Relaxed structures from a DFT study of P on Ge's site next to Si on Ge's site in Ge (Fd-3m); at the measured lattice

They can include metastable forms, forms that only their symmetry keeps from distorting, and reference structures, such as a clean host or a free molecule. Many lattices were held, and may come from another functional. Learned potentials proposed many of the starting structures, and made any amorphous part.

A supercell with the defect (214 Ge, 1 P and 1 Si atoms, charge +1), relaxed in r2SCAN:
216
Lattice="-16.9712 0.0001 0 -0.0001 16.9732 0 0 0 -16.9735" pbc="T T T"
Ge -16.264 0.706 -16.266
Ge -10.61 0.704 -16.266
Ge -4.951 0.706 -16.265
Ge -13.446 3.546 -16.268
Ge -7.769 3.546 -16.263
Ge -2.122 3.528 -16.266
Ge -16.268 6.372 -16.29
Ge -10.609 6.364 -16.266
Ge -13.429 9.194 -16.266
Ge -7.786 9.194 -16.266
P -2.096 9.219 -16.292
Ge -16.302 11.985 -16.272
Ge -10.608 12.023 -16.266
Ge -4.943 12.018 -16.29
Ge -13.45 14.837 -16.265
Ge -7.769 14.841 -16.268
Ge -2.122 14.858 -16.266
Ge -4.939 6.376 -16.243
Ge -12.026 2.127 -14.854
Ge -6.365 2.12 -14.853
Ge -0.706 2.119 -14.852
Ge -9.194 4.95 -14.853
Ge -12.018 7.779 -14.852
Ge -0.718 7.802 -14.875
Ge -14.843 10.613 -14.862
Ge -9.196 10.61 -14.852
Ge -3.513 10.598 -14.874
Ge -12.02 13.439 -14.854
Ge -0.702 13.444 -14.862
Ge -14.848 16.267 -14.854
Ge -9.187 16.261 -14.854
Ge -3.536 16.269 -14.852
Ge -3.537 4.936 -14.85
Ge -14.861 4.963 -14.847
Ge -6.379 7.778 -14.85
Ge -6.352 13.426 -14.847
Ge -13.436 0.707 -13.438
Ge -7.781 0.705 -13.437
Ge -2.122 0.706 -13.436
Ge -16.267 3.534 -13.439
Ge -10.61 3.534 -13.437
Ge -4.957 3.528 -13.43
Ge -13.436 6.366 -13.438
Ge -7.787 6.358 -13.43
Ge -2.144 6.376 -13.449
Ge -16.269 9.217 -13.444
Ge -10.609 9.193 -13.436
Ge -4.939 9.171 -13.448
Ge -13.437 12.028 -13.439
Ge -7.78 12.02 -13.439
Ge -2.098 12.018 -13.444
Ge -16.259 14.85 -13.439
Ge -10.608 14.851 -13.437
Ge -4.949 14.851 -13.438
Ge -14.849 2.123 -12.023
Ge -9.194 2.121 -12.023
Ge -3.534 2.12 -12.022
Ge -6.367 4.948 -12.02
Ge -12.022 4.951 -12.023
Ge -0.702 4.965 -12.037
Ge -14.861 7.775 -12.035
Ge -9.194 7.781 -12.022
Ge -3.537 7.777 -12.008
Ge -12.024 10.609 -12.027
Ge -6.35 10.614 -12.037
Ge -0.703 10.612 -12.009
Ge -14.847 13.44 -12.022
Ge -9.192 13.438 -12.023
Ge -3.54 13.426 -12.035
Ge -12.02 16.268 -12.024
Ge -6.364 16.266 -12.023
Ge -0.706 16.263 -12.028
Ge -16.266 0.705 -10.609
Ge -10.608 0.706 -10.607
Ge -4.951 0.705 -10.606
Ge -13.437 3.534 -10.607
Ge -7.782 3.532 -10.605
Ge -2.124 3.546 -10.618
Ge -16.267 6.367 -10.607
Ge -10.609 6.364 -10.606
Ge -4.957 6.358 -10.6
Ge -13.446 9.195 -10.618
Ge -7.769 9.191 -10.618
Ge -2.122 9.193 -10.601
Ge -16.259 12.028 -10.601
Ge -10.609 12.021 -10.609
Ge -4.949 12.02 -10.607
Ge -2.12 14.841 -10.618
Ge -13.435 14.852 -10.606
Ge -7.78 14.851 -10.607
Ge -12.02 2.122 -9.194
Ge -6.364 2.121 -9.193
Ge -0.707 2.127 -9.199
Ge -3.534 4.95 -9.192
Ge -14.849 4.951 -9.195
Ge -9.194 4.951 -9.193
Ge -12.026 7.782 -9.199
Ge -6.365 7.781 -9.192
Ge -0.706 7.78 -9.191
Ge -14.848 10.609 -9.193
Ge -9.187 10.609 -9.199
Ge -3.535 10.61 -9.191
Ge -12.02 13.438 -9.194
Ge -6.364 13.438 -9.195
Ge -0.706 13.439 -9.193
Ge -14.849 16.268 -9.194
Ge -9.193 16.267 -9.194
Ge -3.534 16.261 -9.199
Ge -13.436 0.707 -7.779
Ge -7.78 0.706 -7.778
Ge -2.122 0.704 -7.776
Ge -16.266 3.537 -7.777
Ge -10.608 3.534 -7.778
Ge -4.951 3.534 -7.777
Ge -13.436 6.365 -7.779
Ge -7.781 6.364 -7.777
Ge -2.122 6.364 -7.778
Ge -16.264 9.194 -7.779
Ge -10.61 9.193 -7.776
Ge -4.951 9.193 -7.778
Ge -13.436 12.022 -7.777
Ge -7.778 12.021 -7.777
Ge -2.121 12.023 -7.779
Ge -16.265 14.851 -7.777
Ge -10.608 14.851 -7.779
Ge -4.95 14.851 -7.779
Ge -14.849 2.121 -6.366
Ge -9.192 2.122 -6.366
Ge -3.534 2.127 -6.36
Ge -12.02 4.951 -6.367
Ge -6.364 4.951 -6.364
Ge -0.706 4.955 -6.362
Ge -14.848 7.782 -6.366
Ge -9.188 7.781 -6.36
Ge -3.536 7.779 -6.368
Ge -12.029 10.609 -6.357
Ge -6.359 10.609 -6.362
Ge -0.705 10.611 -6.368
Ge -14.849 13.438 -6.365
Ge -9.193 13.438 -6.366
Ge -3.533 13.439 -6.366
Ge -12.02 16.267 -6.366
Ge -6.363 16.268 -6.367
Ge -0.706 16.258 -6.357
Ge -10.608 0.706 -4.95
Ge -13.435 3.534 -4.951
Ge -10.608 6.365 -4.95
Ge -4.949 6.366 -4.95
Ge -2.122 9.194 -4.957
Ge -13.436 14.852 -4.951
Ge -7.781 14.852 -4.951
Ge -16.265 0.705 -4.95
Ge -4.95 0.707 -4.95
Ge -7.78 3.534 -4.949
Ge -2.12 3.545 -4.94
Ge -16.259 6.366 -4.949
Ge -13.45 9.193 -4.936
Ge -7.769 9.195 -4.94
Ge -16.266 12.021 -4.949
Ge -10.609 12.022 -4.95
Ge -4.948 12.028 -4.949
Ge -2.123 14.837 -4.936
Ge -12.02 2.121 -3.537
Ge -6.364 2.123 -3.536
Ge -0.706 2.121 -3.538
Ge -14.847 4.95 -3.539
Ge -9.192 4.951 -3.536
Ge -3.54 4.963 -3.525
Ge -12.02 7.782 -3.538
Ge -6.352 7.775 -3.525
Ge -0.702 7.79 -3.543
Ge -14.869 10.612 -3.516
Ge -9.193 10.609 -3.538
Ge -3.525 10.613 -3.543
Ge -12.022 13.438 -3.537
Ge -6.364 13.44 -3.539
Ge -0.704 13.417 -3.516
Ge -14.849 16.266 -3.537
Ge -9.193 16.268 -3.537
Ge -3.533 16.267 -3.537
Ge -13.436 0.705 -2.121
Ge -7.778 0.705 -2.12
Ge -2.121 0.706 -2.122
Ge -16.258 3.529 -2.127
Ge -10.609 3.537 -2.12
Ge -4.948 3.534 -2.119
Ge -13.437 6.366 -2.127
Ge -7.78 6.367 -2.119
Ge -2.098 6.371 -2.117
Ge -16.302 9.199 -2.084
Ge -10.608 9.194 -2.122
Ge -4.943 9.217 -2.117
Ge -13.438 12.021 -2.12
Ge -7.785 12.028 -2.127
Ge -2.116 11.985 -2.084
Ge -16.266 14.85 -2.12
Ge -10.609 14.851 -2.121
Ge -4.948 14.85 -2.127
Ge -14.848 2.121 -0.708
Ge -9.187 2.127 -0.707
Ge -3.535 2.119 -0.708
Ge -0.703 4.937 -0.711
Ge -12.024 4.955 -0.708
Ge -6.349 4.965 -0.713
Ge -14.843 7.79 -0.712
Ge -9.195 7.78 -0.708
Ge -3.513 7.802 -0.696
Ge -12.018 10.611 -0.71
Ge -6.378 10.612 -0.711
Si -0.74 10.575 -0.674
Ge -14.869 13.418 -0.711
Ge -9.193 13.439 -0.708
Ge -3.525 13.444 -0.712
Ge -12.029 16.258 -0.708
Ge -6.359 16.263 -0.708
Ge -0.705 16.269 -0.71
